Relaxed crystal structures

Ta3As (P42/nbc), no spin, relaxed in r2SCAN:
{"group": "P4_2/nbc", "origin": 2, "cell": {"a": 10.338, "c": 5.13}, "sites": [["Ta", "8h", 0.6007, 0.25, 0], ["Ta", "8j", 0.048, 0.048, 0.25], ["Ta", "8j", 0.659, 0.659, 0.25], ["As", "8i", 0.5433, 0.25, 0.5]]}

Zr3P (P42/n), relaxed in PBEsol:
{"group": "P4_2/n", "origin": 2, "cell": {"a": 10.709, "c": 5.31}, "sites": [["Zr", "8g", 0.0348, 0.5708, 0.2343], ["Zr", "8g", 0.1129, 0.2228, 0.0283], ["Zr", "8g", 0.1426, 0.6651, 0.7109], ["P", "8g", 0.0435, 0.2093, 0.5372]]}
